Relaxed crystal structures

Mg2P2O7 (P21/c), relaxed in r2SCAN:
{"group": "P2_1/c", "cell": {"a": 6.954, "b": 8.29, "c": 9.07, "beta": 113.76}, "sites": [["Mg", "4e", 0.1967, 0.06, 0.3235], ["Mg", "4e", 0.2677, 0.0703, 0.8904], ["P", "4e", 0.0304, 0.7258, 0.9665], ["P", "4e", 0.4422, 0.732, 0.2589], ["O", "4e", 0.019, 0.0902, 0.6563], ["O", "4e", 0.0526, 0.6114, 0.3959], ["O", "4e", 0.124, 0.236, 0.4529], ["O", "4e", 0.2501, 0.6702, 0.0992], ["O", "4e", 0.3782, 0.2412, 0.2965], ["O", "4e", 0.3848, 0.6103, 0.811], ["O", "4e", 0.4774, 0.5974, 0.3816]]}

Mg2Sb2O7 (Fd-3m), relaxed in r2SCAN:
{"group": "Fd-3m", "origin": 2, "cell": {"a": 10.068}, "sites": [["Mg", "16d", 0.5, 0.5, 0.5], ["Sb", "16c", 0, 0, 0], ["O", "48f", 0.3293, 0.125, 0.125], ["O", "8b", 0.375, 0.375, 0.375]]}

Mg2Sb2O7 (P-1), relaxed in r2SCAN:
{"group": "P-1", "cell": {"a": 5.685, "b": 7.262, "c": 7.102, "alpha": 63.94, "beta": 103.31, "gamma": 108.89}, "sites": [["Sb", "2i", 0.2313, 0.0791, 0.1541], ["Sb", "2i", 0.226, 0.5851, 0.1367], ["Mg", "2i", 0.6985, 0.2421, 0.4165], ["Mg", "2i", 0.6877, 0.7523, 0.396], ["O", "2i", 0.0971, 0.8516, 0.0245], ["O", "2i", 0.5812, 0.7414, 0.0995], ["O", "2i", 0.8654, 0.4208, 0.1494], ["O", "2i", 0.3334, 0.3122, 0.2584], ["O", "2i", 0.5244, 0.9907, 0.3202], ["O", "2i", 0.04, 0.8866, 0.3831], ["O", "2i", 0.2886, 0.5645, 0.4223]]}

Mg2As2O7 (Fd-3m), relaxed in r2SCAN:
{"group": "Fd-3m", "origin": 2, "cell": {"a": 9.454}, "sites": [["Mg", "16d", 0.5, 0.5, 0.5], ["As", "16c", 0, 0, 0], ["O", "48f", 0.3249, 0.125, 0.125], ["O", "8b", 0.375, 0.375, 0.375]]}

Ca2As2O7 (Imma), relaxed in r2SCAN:
{"group": "Imma", "cell": {"a": 6.939, "b": 9.636, "c": 7.155}, "sites": [["Ca", "4a", 0, 0, 0], ["Ca", "4c", 0.25, 0.25, 0.25], ["As", "4b", 0, 0, 0.5], ["As", "4d", 0.25, 0.25, 0.75], ["O", "4e", 0, 0.25, 0.8474], ["O", "8h", 0, 0.0883, 0.2837], ["O", "16j", 0.2041, 0.1192, 0.5694]]}

Be2Sb2O7 (P-1), relaxed in r2SCAN:
{"group": "P-1", "cell": {"a": 5.336, "b": 7.167, "c": 7.485, "alpha": 59.36, "beta": 112.29, "gamma": 109.4}, "sites": [["Sb", "2i", 0.284, 0.0842, 0.1522], ["Sb", "2i", 0.2293, 0.5602, 0.1613], ["Be", "2i", 0.6505, 0.2812, 0.5007], ["Be", "2i", 0.7841, 0.7714, 0.3541], ["O", "2i", 0.0947, 0.847, 0.029], ["O", "2i", 0.6046, 0.7395, 0.1224], ["O", "2i", 0.8575, 0.3932, 0.1365], ["O", "2i", 0.4165, 0.3065, 0.2657], ["O", "2i", 0.5586, 0.8971, 0.3388], ["O", "2i", 0.1065, 0.8645, 0.3845], ["O", "2i", 0.2454, 0.4952, 0.4547]]}

Ca2Sb2O7 (Imma), relaxed in r2SCAN:
{"group": "Imma", "cell": {"a": 7.314, "b": 10.228, "c": 7.479}, "sites": [["Ca", "4a", 0, 0, 0], ["Ca", "4c", 0.25, 0.25, 0.25], ["Sb", "4b", 0, 0, 0.5], ["Sb", "4d", 0.25, 0.25, 0.75], ["O", "4e", 0, 0.25, 0.8472], ["O", "8h", 0, 0.0938, 0.2713], ["O", "16j", 0.2086, 0.1182, 0.5634]]}

Ca2Sb2O7 (P3121), relaxed in r2SCAN:
{"group": "P3_121", "cell": {"a": 7.308, "c": 18.077}, "sites": [["Ca", "3a", 0.8294, 0, "1/3"], ["Ca", "3b", 0.8539, 0, "5/6"], ["Ca", "6c", 0.147, 0.6432, 0.5038], ["Sb", "3a", 0.3283, 0, "1/3"], ["Sb", "3b", 0.323, 0, "5/6"], ["Sb", "6c", 0.3314, 0.502, 0.3354], ["O", "6c", 0.0489, 0.4392, 0.369], ["O", "6c", 0.795, 0.9488, 0.4511], ["O", "6c", 0.3075, 0.9605, 0.4407], ["O", "6c", 0.7908, 0.5297, 0.4379], ["O", "6c", 0.3998, 0.5397, 0.4434], ["O", "6c", 0.6378, 0.197, 0.3491], ["O", "6c", 0.2189, 0.1992, 0.3518]]}

Ca2Sb2O7 (P21), relaxed in r2SCAN:
{"group": "P2_1", "cell": {"a": 7.664, "b": 5.519, "c": 13.489, "beta": 98.19}, "sites": [["Ca", "2a", 0.2816, 0.2543, 0.1221], ["Ca", "2a", 0.775, 0.2576, 0.0995], ["Ca", "2a", 0.3598, 0.75, 0.4179], ["Ca", "2a", 0.8612, 0.7986, 0.4379], ["Sb", "2a", 0.0282, 0.7593, 0.1082], ["Sb", "2a", 0.5258, 0.7598, 0.1089], ["Sb", "2a", 0.0765, 0.259, 0.3151], ["Sb", "2a", 0.5831, 0.2623, 0.3164], ["O", "2a", 0.775, 0.8372, 0.1], ["O", "2a", 0.27, 0.6776, 0.0811], ["O", "2a", 0.0462, 0.0513, 0.0151], ["O", "2a", 0.4634, 0.0536, 0.0172], ["O", "2a", 0.111, 0.9861, 0.2118], ["O", "2a", 0.4953, 0.9827, 0.2152], ["O", "2a", 0.0185, 0.4572, 0.1813], ["O", "2a", 0.5695, 0.4524, 0.1778], ["O", "2a", 0.0752, 0.5273, 0.4031], ["O", "2a", 0.6274, 0.5493, 0.3902], ["O", "2a", 0.1253, 0.032, 0.4206], ["O", "2a", 0.5907, 0.047, 0.4278], ["O", "2a", 0.3239, 0.346, 0.2949], ["O", "2a", 0.8211, 0.1687, 0.2841]]}
